Relaxed structures: amorphous Sn79Al13Ge8 oxide

A learned potential made each cell by melting and quenching, and DFT then relaxed it at 0 K.

A cell of the glass, with its volume free (Al4Ge3O66Sn27), relaxed in r2SCAN+rVV10:
100
Lattice="10.8147 0 0 0 10.8147 0 0 0 10.8147" pbc="T T T"
O 6.133 2.32 0.018
O 5.609 5.063 0.026
Sn 7.375 3.908 0.093
O 2.638 5.056 0.107
Sn 3.249 10.791 0.451
Sn 2.806 7.014 0.602
O 10.319 8.795 0.593
O 5.304 10.451 0.618
O 8.223 5.549 0.843
O 9.597 0.69 0.943
Sn 10.2 2.655 0.946
O 6.135 7.936 1.04
Sn 6.882 0.795 1.235
O 3.274 8.888 1.237
Sn 10.145 6.385 1.517
O 8.17 2.729 1.732
O 3.803 3.213 1.72
O 1.252 7.096 1.862
O 1.015 2.427 2.037
O 4.123 6.468 2.03
O 10.379 4.425 2.088
O 8.688 7.668 2.104
Sn 7.053 6.442 2.193
Sn 9.432 9.64 2.189
O 3.057 0.597 2.354
O 6.039 4.633 2.457
Sn 4.759 8.49 2.54
O 7.649 10.345 2.645
O 6.024 1.706 2.889
Al 1.478 1.12 3.146
Sn 4.029 4.61 3.061
O 0.307 10.553 3.156
Sn 7.205 3.346 3.448
Al 0.648 3.872 3.427
O 2.062 4.975 3.425
O 6.302 7.619 3.641
O 10.432 6.802 3.669
O 5.301 10.046 3.686
O 8.041 5.23 3.757
Sn 4.357 1.013 3.953
Sn 1.593 7.037 3.951
O 3.417 8.01 4.023
O 9.253 9.255 4.222
O 0.514 2.311 4.308
O 4.435 2.99 4.483
O 2.451 0.842 4.712
Sn 7.195 9.168 4.687
O 4.637 5.459 4.807
Ge 0 9.869 4.802
O 8.039 2.361 4.875
O 10.776 4.666 5.006
Sn 9.255 6.007 5.121
O 1.134 8.667 5.119
Sn 4.195 7.245 5.729
O 2.277 6.422 5.805
O 8.115 7.59 5.82
O 5.07 0.578 6.024
O 5.659 8.647 5.953
O 10.592 0.252 6.085
Sn 1.274 1.925 6.067
O 7.806 10.534 6.107
Sn 6.841 1.537 6.227
O 2.414 3.663 6.247
Sn 4.382 4.06 6.395
O 6.137 3.289 6.73
Sn 0.99 5.122 6.69
O 8.517 5.214 6.92
O 10.492 6.768 6.866
Al 4.972 9.886 7.027
O 4.892 6.003 7.158
O 3.529 8.71 7.166
Al 9.255 0.096 7.312
O 10.794 3.296 7.379
O 2.252 1.148 7.543
O 8.286 1.658 7.626
Sn 8.741 7.361 7.72
Sn 8.864 3.546 8.033
O 9.279 9.29 8.26
O 1.82 5.274 8.425
O 5.961 9.981 8.426
O 10.38 0.712 8.714
O 4.397 4.078 8.718
Sn 5.682 5.753 8.944
Ge 3.178 8.462 8.878
O 7.297 4.463 8.967
O 7.178 7.305 9.007
Sn 1.475 1.442 9.269
O 3.389 10.096 9.373
O 4.565 7.522 9.655
O 1.885 7.691 9.734
Ge 1.17 4.871 9.946
O 9.074 3.093 10.094
Sn 6.243 9.006 10.095
Sn 9.911 10.226 10.136
O 3.271 1.755 10.219
O 0.802 3.131 10.183
O 10.624 5.831 10.431
Sn 4.248 3.449 10.646
O 7.817 10.205 10.624
O 1.205 0.118 10.723

A cell of the glass, with its volume free (Al4Ge3O66Sn27), relaxed in r2SCAN+rVV10:
100
Lattice="10.7804 0 0 0 10.7804 0 0 0 10.7804" pbc="T T T"
O 8.195 8.036 0.046
Sn 6.402 1.029 0.103
Sn 2.746 1.571 0.219
O 5.23 4.785 0.353
O 0.731 1.103 0.517
O 6 10.003 0.474
Sn 9.849 2.313 0.734
O 0.062 6.2 0.653
O 2.687 6.378 0.85
O 5.129 7.326 0.817
O 1.39 8.817 0.838
O 7.569 5.727 1.004
Sn 10.62 10.144 0.994
Sn 1.513 4.869 1.41
Sn 6.759 3.942 1.526
Al 4.264 5.772 1.48
Sn 9.097 6.902 1.52
O 9.139 0.646 1.727
O 6.547 1.84 1.904
O 3.862 9.363 1.918
O 0.324 3.385 1.966
O 3.421 1.435 2.055
O 8.59 3.307 2.123
O 3.36 4.326 2.127
O 9.725 8.729 2.139
O 7.21 8.232 2.571
Sn 5.287 8.211 2.917
O 0.704 10.507 2.923
O 5.259 6.171 2.963
Sn 2.089 9.057 2.996
O 9.351 5.981 3.203
Al 8.45 9.213 3.243
Sn 8.199 1.651 3.31
Sn 3.77 2.835 3.446
O 5.807 3.703 3.35
O 1.244 5.144 3.483
O 3.368 7.613 3.635
Ge 0.394 3.514 3.771
O 10.193 1.911 3.936
O 0.949 7.745 4.072
O 7.847 10.629 4.08
O 1.806 2.412 4.196
Al 0.967 0.765 4.41
O 2.505 10.42 4.58
Sn 5.466 5.205 4.75
O 5.495 9.232 4.668
O 4.836 1.633 4.776
O 3.577 4.469 4.778
Sn 2.473 6.24 4.817
Sn 10.095 6.811 4.79
O 8.879 8.489 4.815
O 10.159 4.221 5.046
O 7.207 6.012 5.107
O 7.922 2.304 5.262
Sn 4.23 10.559 5.621
Sn 7.369 9.383 5.896
O 0.091 0.843 6.046
O 0.984 6.298 6.121
O 4.127 6.577 6.083
Sn 9.773 2.649 6.225
Sn 6.173 2.143 6.274
O 5.965 4.124 6.412
O 6.195 0.115 6.547
O 9.312 6.51 6.617
O 6.58 7.842 6.912
O 3.53 1.061 7.026
Sn 7.408 5.778 7.07
O 3.72 9.354 7.226
O 0.516 3.704 7.34
O 8.92 9.637 7.386
Al 10.335 0.056 7.639
O 8.639 4.1 7.603
Sn 10.728 5.657 7.731
Sn 4.636 7.631 7.707
O 9.313 1.584 7.877
O 1.108 10.083 7.977
O 3.759 3.911 8.128
Ge 2.665 0.038 8.188
O 6.59 2.342 8.243
O 5.759 5.751 8.587
Sn 1.952 3.548 8.712
O 8.157 6.585 8.824
O 10.761 7.471 8.819
O 2.004 1.599 9.037
Ge 8.374 2.813 8.986
O 1.455 5.497 9.048
Sn 9.029 8.453 9.033
Sn 5.337 3.768 9.239
O 5.725 8.346 9.273
O 3.199 7.82 9.378
O 9.884 3.408 9.89
O 9.947 10.008 9.866
O 3.312 10.56 9.934
O 8.225 1.416 10.215
O 7.189 3.729 10.155
Sn 1.457 7.268 10.22
O 4.77 2.091 10.344
Sn 6.634 6.74 10.26
O 2.11 3.522 10.731
Sn 4.35 9.009 10.687

A cell of the glass, with its volume free (Al6Ge2O67Sn27), relaxed in r2SCAN+rVV10:
102
Lattice="10.6869 0 0 0 10.6869 0 0 0 10.6869" pbc="T T T"
O 3.605 2.661 0.023
O 10.451 10.279 0.089
Sn 8.971 3.607 0.345
Al 8.767 9.802 0.34
O 0.302 7.565 0.403
O 9.999 1.944 0.629
O 9.867 5.34 0.595
O 3.564 10.281 0.589
Sn 1.509 9.445 0.782
O 5.59 1.642 1.02
O 7.551 0.208 1.059
O 1.288 3.546 1.16
Sn 4.189 6.545 1.254
O 5.462 4.853 1.373
O 8.51 8.37 1.436
Sn 3.651 1.299 1.62
O 1.676 0.732 1.746
O 2.704 7.977 1.664
Al 0.386 1.892 1.99
Sn 9.846 6.87 2.002
O 8.127 2.955 2.117
O 7.806 6.01 2.228
O 0.342 8.716 2.617
Sn 6.735 1.062 2.679
O 5.332 7.394 2.813
Sn 6.943 4.361 2.93
O 3.186 5.826 2.906
O 3.19 2.839 2.977
Sn 1.801 4.338 3.013
Sn 7.297 7.872 3.009
O 9.947 0.769 3.074
O 0.643 6.017 3.154
O 4.607 0.436 3.264
O 5.84 2.727 3.42
O 0.268 3.085 3.376
O 7.121 9.844 3.396
Sn 2.004 7.598 3.493
O 2.203 9.744 3.802
O 9.133 7.249 3.93
Sn 0.199 10.028 4.205
O 5.513 4.975 4.311
O 8.222 3.83 4.505
Sn 9.614 2.171 4.563
Sn 4.3 3.26 4.614
O 7.57 1.273 4.731
Sn 5.06 6.785 4.926
O 6.688 7.932 5.028
Sn 3.647 10.475 4.958
O 2.652 4.387 5.104
O 3.376 7.802 5.065
O 0.503 0.993 5.339
O 0.753 7.797 5.282
Al 9.937 6.726 5.448
Sn 7.164 9.994 5.383
O 9.32 9.644 5.464
O 3.32 1.681 5.76
Al 7.381 3.003 5.868
O 5.297 10.365 6.029
O 5.62 2.867 6.167
O 0.022 5.278 6.211
O 2.099 9.953 6.392
O 8.986 2.327 6.473
O 8.746 7.276 6.713
Al 1.916 4.51 6.784
O 5.352 6.079 6.779
O 0.882 3.025 6.923
Sn 2.105 8.009 6.907
O 7.766 4.35 6.989
Sn 1.433 1.076 7.237
O 7.653 9.934 7.334
O 2.607 6.108 7.361
Sn 9.762 3.957 7.499
Sn 9.552 9.107 7.462
Sn 4.437 2.034 7.56
Sn 7.263 6.074 7.708
O 3.889 8.31 7.837
O 10.487 0.126 8.032
O 3.176 3.587 7.996
O 0.335 7.8 7.98
O 3.315 0.569 8.254
O 6.362 7.656 8.466
Sn 4.296 6.414 8.623
O 8.942 5.589 8.813
Ge 7.026 9.188 8.811
O 0.833 4.847 8.871
O 5.694 2.08 9.025
O 5.829 5.166 9.098
O 9.552 2.896 9.152
O 1.194 1.747 9.327
O 8.638 8.705 9.438
Sn 3.871 9.595 9.445
Sn 10.558 6.479 9.535
O 8.38 0.536 9.582
Ge 10.136 1.134 9.64
O 1.984 9.047 9.571
O 5.881 10.219 9.598
Sn 2.039 3.591 9.922
Al 6.799 1.184 10.289
O 3.364 5.313 10.268
O 4.564 7.656 10.302
O 7.238 3.061 10.397
Sn 5.345 3.695 10.405

A cell of the glass, with its volume free (Al4Ge3O66Sn27), relaxed in r2SCAN+rVV10:
100
Lattice="10.8645 0 0 0 10.8645 0 0 0 10.8645" pbc="T T T"
O 6.01 4.198 0.222
O 6.911 8.752 0.172
O 2.285 0.381 0.269
Sn 0.465 9.624 0.328
O 2.789 4.31 0.435
O 5.195 0.226 0.538
Ge 1.183 5.052 0.458
O 8.512 5.159 0.631
Sn 8.307 7.243 0.634
O 7.768 1.683 0.67
Sn 1.861 2.268 0.846
Sn 7.045 10.669 0.841
O 1.351 6.646 1.045
Sn 3.687 9.952 1.02
O 0.434 3.756 1.405
O 1.948 8.99 1.518
Sn 8.919 3.324 1.553
Sn 5.885 5.52 1.727
O 10.292 9.804 2.128
O 6.999 6.997 2.158
O 9.568 7.227 2.296
O 4.278 8.358 2.273
O 3.082 2.696 2.503
Sn 2.631 7.186 2.464
O 9.291 1.702 2.615
O 6.893 3.909 2.592
O 1.141 1.175 2.661
O 4.103 5.532 2.677
O 7.565 10.077 2.738
O 3.768 10.794 2.932
Ge 10.419 0.513 2.976
O 9.434 4.12 3.337
Al 2.718 1.215 3.557
O 1.505 5.735 3.569
Sn 10.282 5.86 3.711
Sn 9.265 8.703 3.653
Sn 3.761 4.055 4.012
Sn 4.055 9.353 4.348
Sn 7.562 4.126 4.439
O 2.537 7.999 4.373
O 9.66 10.595 4.424
Sn 7.503 0.042 4.634
O 10.725 7.709 4.571
O 8.42 6.047 4.694
O 7.768 2.012 4.799
O 3.578 2.206 4.817
O 5.209 7.823 4.811
O 2.238 0.05 4.883
O 5.595 4.476 4.996
O 5.521 10.86 4.994
O 7.821 8.908 5.131
O 0.103 1.569 5.637
O 3.2 5.236 5.612
Sn 1.603 6.599 5.555
O 10.845 5.401 5.694
O 8.48 3.856 6.223
Ge 1.261 0.44 6.301
Sn 4.353 1.015 6.339
Sn 6.426 7.913 6.289
Sn 9.184 2.001 6.397
O 3.903 9.77 6.582
O 8.068 0.319 6.725
Sn 9.06 5.782 6.68
O 7.012 6.112 6.82
Sn 4.884 5.182 6.899
O 4.616 2.971 7.056
O 2.553 1.272 7.309
O 1.039 9.943 7.329
O 1.765 7.286 7.445
O 0.882 3.806 7.51
O 9.676 7.461 7.539
O 4.827 7.147 7.662
O 5.606 0.823 7.934
O 6.642 8.967 7.963
Sn 2.742 8.999 8.06
Al 7.029 10.659 8.059
O 9.953 2.022 8.22
Sn 2.533 3.085 8.235
O 3.312 4.999 8.366
O 9.258 4.826 8.465
Al 5.613 2.537 8.554
O 5.871 4.503 8.573
Al 10.676 3.682 8.933
Sn 0.123 7.251 8.946
O 7.343 2.592 8.995
Sn 5.705 7.838 9.523
O 4.118 2.675 9.58
O 1.377 8.674 9.606
O 7.773 10.721 9.629
Sn 7.662 4.544 9.671
O 0.478 5.392 9.734
O 7.356 6.607 9.735
O 4.061 9.071 9.661
O 1.254 2.769 9.83
Sn 8.958 1.411 9.852
Sn 4.331 4.696 10.072
O 9.534 3.237 10.427
O 9.933 8.09 10.552
O 10.444 0.448 10.766
O 4.753 6.523 10.853

A cell of the glass, with its volume free (Al4Ge3O66Sn27), relaxed in r2SCAN+rVV10:
100
Lattice="10.6476 0 0 0 10.6476 0 0 0 10.6476" pbc="T T T"
Sn 9.881 1.506 0.184
Sn 5.659 0.602 0.346
O 8.881 3.21 0.301
Sn 2.308 3.479 0.269
O 0.654 9.681 0.444
O 1.207 1.813 0.658
O 8.035 8.218 0.719
O 6.053 6.956 0.917
O 1.391 6.919 1.026
Al 7.656 4.245 1.067
Sn 4.92 5.209 1.221
Sn 2.232 0.015 1.309
Sn 9.674 9.262 1.54
O 4.03 3.374 1.563
O 4.036 0.9 1.705
O 6.778 1.622 1.658
Sn 10.634 5.53 1.68
O 3.169 9.01 1.821
O 1.549 4.259 1.956
O 5.9 9.743 2.019
O 9.656 0.746 2.052
Ge 6.835 8.248 2.081
O 8.853 4.833 2.322
O 9.733 7.31 2.345
O 6.446 4.584 2.413
O 3.875 5.968 2.721
Sn 2.56 7.404 2.657
Ge 4.272 2.196 2.914
O 8.209 9.399 2.964
O 1.533 0.582 3.136
Sn 7.039 0.464 3.278
O 1.078 6.13 3.562
O 6.898 7.282 3.637
Sn 10.452 1.53 3.742
O 0.43 9.013 3.71
O 0.122 3.428 3.894
Sn 7.504 5.293 3.992
O 5.547 1.723 4.053
O 3.149 2.759 4.103
Sn 1.974 4.314 4.076
O 8.447 1.48 4.381
Sn 10.182 7.375 4.36
O 2.807 8.069 4.535
O 3.603 0.029 4.7
O 9.298 5.602 4.9
Sn 1.848 9.919 4.886
O 6.316 10.105 4.942
O 6.92 3.884 5.154
O 0.396 0.619 5.46
O 3.327 5.314 5.462
Sn 6.94 8.346 5.591
O 8.953 8.265 5.796
Sn 4.782 0.824 5.974
O 1.287 4.064 6.083
Al 10.279 4.674 6.136
O 6.794 6.416 6.064
O 0.524 6.876 6.098
Sn 7.808 2.477 6.158
Sn 2.613 7.082 6.281
O 9.711 2.989 6.439
O 1.952 8.964 6.833
O 3.5 2.136 6.932
O 4.519 7.428 6.938
O 6.101 1.896 6.983
O 8.471 0.758 7.173
Sn 3.012 4.045 7.186
Sn 10.43 1.152 7.291
Al 5.655 6.052 7.358
O 6.577 9.243 7.387
Sn 9.882 7.64 7.582
O 9.787 5.505 7.688
O 4.182 10.521 7.735
O 4.971 4.476 7.786
O 2.366 5.835 7.928
O 1.542 0.706 8.04
O 10.172 9.726 8.016
O 7.711 3.736 8.075
Sn 4.845 8.766 8.477
Al 3.178 1.301 8.603
Sn 7.85 10.185 8.724
Sn 6.029 2.987 8.86
O 5.978 6.871 8.939
O 8.354 8.018 8.861
Sn 1.496 9.502 8.89
O 10.172 2.304 8.981
O 2.431 3.063 8.971
O 0.549 7.659 9.101
Sn 9.36 4.225 9.179
O 3.104 8.152 9.341
O 7.048 1.294 9.547
O 4.563 1.882 9.721
Sn 2.001 6.47 9.792
O 6.031 9.552 9.916
O 2.85 0.026 9.995
Ge 7.348 7.083 10.093
O 0.461 4.866 10.286
O 8.333 5.621 10.411
O 8.939 10.442 10.442
O 3.408 5.213 10.486
O 6.199 4.137 10.589

A cell of the glass, with its volume free (Al4Ge3O66Sn27), relaxed in r2SCAN+rVV10:
100
Lattice="10.6977 0 0 0 10.6977 0 0 0 10.6977" pbc="T T T"
O 1.65 2.045 0.117
Sn 5.787 2.641 0.168
O 7.176 4.2 0.201
Sn 9.713 8.405 0.186
O 2.858 9.956 0.229
O 3.03 6.883 0.389
O 7.485 1.722 0.763
O 0.482 9.687 0.886
Ge 4.558 10.181 0.865
O 1.59 4.659 1.001
O 0.313 7.149 1.047
O 9.917 3.923 1.125
O 5.054 5.712 1.213
O 4.328 3.223 1.363
Sn 1.971 8.293 1.47
O 5.981 9.429 1.561
Sn 7.617 10.524 1.558
Sn 6.966 5.549 1.704
Sn 2.624 2.077 1.829
Sn 3.275 5.228 1.926
O 9.45 0.674 1.99
Sn 8.86 2.58 2.021
O 8.811 6.192 2.124
O 8.776 8.908 2.121
Sn 0.067 5.441 2.18
O 3.967 0.585 2.34
O 3.773 8.442 2.36
Al 0.295 10.633 2.414
O 7.386 3.853 2.734
O 1.02 1.499 3.007
O 1.819 6.515 2.955
O 2.697 3.626 3.131
O 6.496 6.967 3.117
O 6.988 0.782 3.242
O 1.083 9.242 3.293
Sn 8.361 7.616 3.529
O 4.285 5.497 3.83
O 0.004 4.448 3.937
Sn 4.692 7.535 3.896
Sn 5.2 0.741 4.058
O 9.203 2.412 4.093
O 10.098 6.955 4.221
O 5.623 2.859 4.389
O 5.258 9.407 4.44
Al 0.312 2.706 4.609
Sn 7.542 3.423 4.687
Sn 1.208 7.727 4.653
Sn 3.836 3.719 4.819
O 3.559 1.476 5.013
O 8.119 5.338 5.092
O 3.116 7.73 5.209
O 7.736 8.261 5.278
Al 10.008 5.449 5.391
O 1.954 3.375 5.557
O 0.657 1.151 5.731
O 6.112 0.545 6.004
O 0.992 6.053 5.993
O 5.535 7.093 5.978
Sn 6.131 9.268 6.239
O 10.28 3.751 6.294
O 0.577 8.735 6.306
O 9.08 10.244 6.503
O 7.539 2.822 6.585
Sn 7.517 6.709 6.643
Sn 2.481 1.605 6.755
O 4.605 3.337 6.784
Ge 0.124 10.467 6.803
Al 1.409 4.521 6.931
O 9.474 6.487 6.903
O 3.203 5.232 6.956
Sn 3.703 7.191 7.088
O 4.379 9.097 7.275
Sn 5.873 1.836 7.522
Sn 9.231 2.574 7.663
O 1.774 10.626 7.677
O 7.215 8.585 7.807
O 7.142 5.289 7.918
O 4.029 0.993 8.01
O 1.593 2.979 7.972
Sn 0.299 7.251 7.996
O 10.141 0.926 8.274
Ge 4.327 4.447 8.283
O 2.29 7.928 8.383
Sn 8.521 10.118 8.447
O 7.456 1.143 8.538
O 0.956 5.356 8.516
O 4.807 6.223 8.611
Sn 3.277 9.854 8.835
O 10.285 8.976 8.865
O 5.675 3.29 8.961
O 9.487 3.752 9.195
Sn 8.205 5.291 9.555
O 3.348 4.194 9.682
O 9.524 6.75 9.652
Sn 1.376 3.791 9.856
O 4.877 9.006 9.913
Sn 4.971 7.104 10.43
O 8.278 9.747 10.416
O 5.05 0.836 10.515
O 7.004 6.787 10.67
